Relaxed surfaces of TiZn7Mg24S32 (Pm-3m)

Miller indices refer to the conventional cell with roughly a = 10.3 Å. A slab's termination, or an adsorbate's site, needn't be the most stable one. Unless it was free, the lattice is the bulk crystal's, which may come from another functional.

A (100) slab (48 Mg, 64 S, 2 Ti and 14 Zn atoms, net moment 3.2 μB), relaxed in PBEsol with the first 64 atoms held:
128
Lattice="14.5675 0 0 0 14.5675 0 0 0 22.4337" pbc="T T F"
S 3.632 0 9.927
S 7.284 0 9.925
S 10.935 0 9.927
Mg 1.835 1.835 9.915
Mg 5.465 1.818 9.924
Mg 9.102 1.818 9.924
Mg 12.732 1.835 9.915
S 0 3.632 9.927
S 7.284 3.652 9.927
Mg 5.448 5.448 9.915
Mg 9.119 5.448 9.915
Mg 1.818 5.465 9.924
Mg 12.749 5.465 9.924
S 0 7.284 9.925
S 3.652 7.284 9.927
S 10.916 7.284 9.927
Mg 1.818 9.102 9.924
Mg 5.448 9.119 9.915
Mg 9.119 9.119 9.915
Mg 12.749 9.102 9.924
S 0 10.935 9.927
S 7.284 10.916 9.927
Mg 1.835 12.732 9.915
Mg 5.465 12.749 9.924
Mg 9.102 12.749 9.924
Mg 12.732 12.732 9.915
S 0 0 10.02
S 3.642 3.642 9.971
S 10.926 3.642 9.971
S 7.284 7.284 10.02
S 3.642 10.926 9.971
S 10.926 10.926 9.971
Ti 0 0 12.499
Mg 3.656 0 12.499
Zn 7.284 0 12.499
Mg 10.912 0 12.499
S 1.776 1.776 12.499
S 5.442 1.842 12.499
S 9.126 1.842 12.499
S 12.792 1.776 12.499
Zn 3.642 3.642 12.499
Mg 7.284 3.628 12.499
Zn 10.926 3.642 12.499
Mg 0 3.656 12.499
S 1.842 5.442 12.499
S 12.726 5.442 12.499
S 5.508 5.508 12.499
S 9.059 5.508 12.499
Zn 0 7.284 12.499
Mg 3.628 7.284 12.499
Ti 7.284 7.284 12.499
Mg 10.94 7.284 12.499
S 1.842 9.126 12.499
S 5.508 9.059 12.499
S 9.059 9.059 12.499
S 12.726 9.126 12.499
Mg 0 10.912 12.499
Zn 3.642 10.926 12.499
Mg 7.284 10.94 12.499
Zn 10.926 10.926 12.499
S 5.442 12.726 12.499
S 9.126 12.726 12.499
S 1.776 12.792 12.499
S 12.792 12.792 12.499
S 8.859 1.586 7.237
S 2.072 5.221 7.248
S 9.354 5.224 7.25
S 1.576 8.87 7.237
S 2.07 12.508 7.25
S 9.356 12.504 7.248
S 1.563 1.574 7.269
S 5.257 2.023 7.263
S 12.548 2.016 7.265
S 5.672 5.671 7.278
S 12.942 5.654 7.256
S 8.846 8.858 7.269
S 5.264 9.3 7.265
S 12.541 9.306 7.263
S 5.658 12.938 7.256
S 12.956 12.955 7.278
Mg 3.583 0.005 7.402
Mg 10.864 0.01 7.4
Mg 0.055 3.652 7.402
Mg 7.344 3.651 7.4
Mg 3.581 7.294 7.4
Mg 10.866 7.289 7.402
Mg 0.061 10.935 7.4
Mg 7.339 10.936 7.402
Zn 7.136 0.13 7.525
Zn 3.784 3.764 7.545
Zn 11.087 3.785 7.542
Zn 14.42 7.413 7.525
Zn 11.068 11.048 7.545
Zn 3.804 11.069 7.542
Zn 14.394 0.151 7.579
Zn 7.11 7.434 7.579
Mg 1.824 1.823 14.974
Mg 5.466 1.818 14.972
Mg 9.104 1.82 14.974
Mg 12.746 1.822 14.97
Mg 1.818 5.466 14.973
Mg 5.461 5.461 14.973
Mg 9.106 5.462 14.971
Mg 12.748 5.465 14.972
Mg 1.82 9.103 14.974
Mg 5.462 9.106 14.97
Mg 9.107 9.107 14.974
Mg 12.75 9.102 14.972
Mg 1.822 12.746 14.971
Mg 5.465 12.748 14.972
Mg 9.102 12.75 14.973
Mg 12.745 12.745 14.973
S 0.001 0 15.1
S 7.285 0 15.079
S 3.642 3.642 15.055
S 10.926 3.642 15.059
S 0.001 7.284 15.079
S 7.285 7.283 15.1
S 3.642 10.926 15.059
S 10.925 10.926 15.055
S 3.642 0.001 15.179
S 10.926 -0.001 15.179
S 0.001 3.642 15.179
S 7.283 3.642 15.179
S 3.642 7.283 15.179
S 10.926 7.285 15.179
S -0.001 10.926 15.179
S 7.285 10.926 15.179

A (100) slab (48 Mg, 64 S, 2 Ti and 14 Zn atoms, net moment 1.4 μB), relaxed in PBEsol with the first 64 atoms held:
128
Lattice="14.5675 0 0 0 14.5675 0 0 0 22.519" pbc="T T F"
S 0 0 9.829
S 7.284 7.284 9.829
S 3.632 0 9.922
S 7.284 0 9.924
S 10.935 0 9.922
Mg 1.835 1.835 9.934
Mg 5.465 1.818 9.926
Mg 9.102 1.818 9.926
Mg 12.732 1.835 9.934
S 0 3.632 9.922
S 3.642 3.642 9.878
S 10.926 3.642 9.878
S 7.284 3.652 9.922
Mg 5.448 5.448 9.934
Mg 9.119 5.448 9.934
Mg 1.818 5.465 9.926
Mg 12.749 5.465 9.926
S 0 7.284 9.924
S 3.652 7.284 9.922
S 10.916 7.284 9.922
Mg 1.818 9.102 9.926
Mg 5.448 9.119 9.934
Mg 9.119 9.119 9.934
Mg 12.749 9.102 9.926
S 0 10.935 9.922
S 3.642 10.926 9.878
S 7.284 10.916 9.922
S 10.926 10.926 9.878
Mg 1.835 12.732 9.934
Mg 5.465 12.749 9.926
Mg 9.102 12.749 9.926
Mg 12.732 12.732 9.934
Zn 0 0 12.499
Mg 3.643 0 12.499
Zn 7.284 0 12.499
Mg 10.924 0 12.499
S 1.781 1.781 12.499
S 12.787 1.781 12.499
S 5.431 1.852 12.499
S 9.136 1.852 12.499
Mg 0 3.643 12.499
Zn 3.642 3.642 12.499
Mg 7.284 3.641 12.499
Zn 10.926 3.642 12.499
S 1.852 5.431 12.499
S 12.715 5.431 12.499
S 5.503 5.503 12.499
S 9.065 5.503 12.499
Zn 0 7.284 12.499
Mg 3.641 7.284 12.499
Zn 7.284 7.284 12.499
Mg 10.927 7.284 12.499
S 1.852 9.136 12.499
S 5.503 9.065 12.499
S 9.065 9.065 12.499
S 12.715 9.136 12.499
Mg 0 10.924 12.499
Zn 3.642 10.926 12.499
Mg 7.284 10.927 12.499
Zn 10.926 10.926 12.499
S 5.431 12.715 12.499
S 9.136 12.715 12.499
S 1.781 12.787 12.499
S 12.787 12.787 12.499
S 1.716 1.716 7.244
S 12.851 1.716 7.244
S 5.567 5.567 7.244
S 9 5.567 7.244
S 5.567 9 7.244
S 9 9 7.244
S 1.716 12.851 7.244
S 12.851 12.851 7.244
S 5.365 1.918 7.257
S 9.202 1.918 7.257
S 1.918 5.365 7.257
S 12.649 5.365 7.257
S 1.918 9.202 7.257
S 12.649 9.202 7.257
S 5.365 12.649 7.257
S 9.202 12.649 7.257
Mg 3.657 0 7.404
Mg 10.91 0 7.404
Mg 7.284 3.627 7.404
Mg 0 3.657 7.404
Mg 3.627 7.284 7.404
Mg 10.941 7.284 7.404
Mg 0 10.91 7.404
Mg 7.284 10.941 7.404
Ti 0 0 7.531
Zn 7.284 0 7.465
Zn 3.642 3.642 7.483
Zn 10.926 3.642 7.483
Zn 0 7.284 7.465
Ti 7.284 7.284 7.531
Zn 3.642 10.926 7.483
Zn 10.926 10.926 7.483
S 7.284 0 15.04
Mg 1.812 1.812 14.985
Mg 5.459 1.825 14.974
Mg 9.108 1.825 14.974
Mg 12.755 1.812 14.985
Mg 1.825 5.459 14.974
Mg 5.471 5.471 14.985
Mg 9.096 5.471 14.985
Mg 12.743 5.459 14.974
S 0 7.284 15.04
Mg 1.825 9.108 14.974
Mg 5.471 9.096 14.985
Mg 9.096 9.096 14.985
Mg 12.743 9.108 14.974
Mg 5.459 12.743 14.974
Mg 9.108 12.743 14.974
Mg 1.812 12.755 14.985
Mg 12.755 12.755 14.985
S 3.642 3.642 15.076
S 10.926 3.642 15.076
S 3.642 10.926 15.076
S 10.926 10.926 15.076
S 0 0 15.162
S 3.646 0 15.179
S 10.921 0 15.179
S 0 3.646 15.179
S 7.284 3.638 15.179
S 3.638 7.284 15.179
S 7.284 7.284 15.162
S 10.93 7.284 15.179
S 0 10.921 15.179
S 7.284 10.93 15.179
